Relaxed surfaces of ZrIrSb (F-43m)

Miller indices refer to the conventional cell with roughly a = 6.3 Å. A slab's termination, or an adsorbate's site, needn't be the most stable one. Unless it was free, the lattice is the bulk crystal's, which may come from another functional.

A (111) slab (4 Ir, 4 Sb and 4 Zr atoms), relaxed in r2SCAN with the first 6 atoms held:
12
Lattice="4.476 0 0 -2.238 3.8763 0 0 0 27.7912" pbc="T T F"
Sb 2.238 1.292 11.155
Ir 0 0 12.068
Zr 0 2.584 12.982
Sb 0 0 14.809
Ir 0 2.584 15.723
Zr 2.238 1.292 16.637
Sb 0 2.584 7.655
Ir 2.238 1.292 8.461
Zr 0 0 9.312
Sb 0 2.584 18.486
Ir 2.238 1.292 19.371
Zr 0 0 20.203

A (110) slab (7 Ir, 7 Sb and 7 Zr atoms), relaxed in r2SCAN:
21
Lattice="4.476 0 0 0 6.33 0 0 0 28.428" pbc="T T F"
Sb 0 3.27 7.32
Zr 0 0.036 7.599
Ir 2.238 1.555 7.701
Zr 2.238 3.129 9.691
Ir 0 4.782 9.742
Sb 2.238 6.278 9.778
Ir 2.238 1.564 11.983
Sb 0 3.153 11.967
Zr 0 6.323 11.987
Zr 2.238 3.151 14.214
Ir 0 4.735 14.214
Sb 2.238 6.312 14.214
Ir 2.238 1.564 16.445
Zr 0 6.323 16.441
Sb 0 3.153 16.461
Sb 2.238 6.278 18.65
Zr 2.238 3.129 18.737
Ir 0 4.782 18.686
Ir 2.238 1.555 20.727
Zr 0 0.036 20.829
Sb 0 3.27 21.108

A (331) slab (10 Ir, 10 Sb and 10 Zr atoms), relaxed in r2SCAN with the first 12 atoms held:
30
Lattice="4.476 0 0 2.238 9.7552 0 0 0 28.796" pbc="T T F"
Sb 4.476 4.107 11.857
Ir 2.238 2.567 12.22
Zr 4.476 1.027 12.583
Sb 2.238 7.701 13.309
Ir 4.476 6.161 13.672
Zr 2.238 4.621 14.035
Sb 2.238 1.54 14.761
Ir 0 0 15.124
Zr 4.476 8.215 15.487
Sb 4.476 5.134 16.213
Ir 2.238 3.594 16.576
Zr 4.476 2.054 16.939
Sb 4.476 2.931 7.615
Ir 2.238 1.504 8.074
Zr 2.238 9.677 8.319
Sb 2.238 6.677 8.828
Ir 4.476 5.083 9.33
Zr 2.238 3.604 9.65
Sb 2.238 0.469 10.474
Ir 2.238 8.736 10.767
Zr 4.476 7.14 11.085
Sb 2.238 8.728 17.689
Ir 4.476 7.233 18.021
Zr 2.238 5.649 18.41
Sb 2.238 2.48 19.086
Ir 4.476 1.024 19.482
Zr 4.476 9.201 19.877
Ir 2.238 4.537 20.712
Sb 4.476 6.265 20.723
Zr 4.476 3.136 21.122

A (100) slab (10 Ir, 10 Sb and 10 Zr atoms), relaxed in r2SCAN:
30
Lattice="6.33 0 0 0 6.33 0 0 0 30.8251" pbc="T T F"
Ir 1.583 4.748 7.908
Sb 3.283 0.118 8.975
Sb 6.212 3.047 8.975
Zr 3.133 3.197 9.151
Zr 0.032 6.298 9.151
Ir 1.583 1.583 10.701
Ir 4.748 4.748 10.701
Zr 0.002 3.167 12.226
Zr 3.164 6.328 12.226
Sb 6.326 0.004 12.268
Sb 3.169 3.161 12.268
Ir 4.748 1.583 13.828
Ir 1.583 4.748 13.828
Zr 0.001 0 15.413
Sb 3.165 0 15.413
Sb 0 3.165 15.413
Zr 3.164 3.165 15.413
Ir 1.583 1.583 16.997
Ir 4.748 4.748 16.997
Zr 3.164 0.002 18.599
Zr 0.002 3.163 18.599
Sb 3.169 3.169 18.557
Sb 6.326 6.326 18.557
Ir 4.748 1.583 20.124
Ir 1.583 4.748 20.124
Zr 0.032 0.032 21.674
Zr 3.133 3.133 21.674
Sb 6.212 3.283 21.85
Sb 3.283 6.212 21.85
Ir 1.583 1.583 22.917
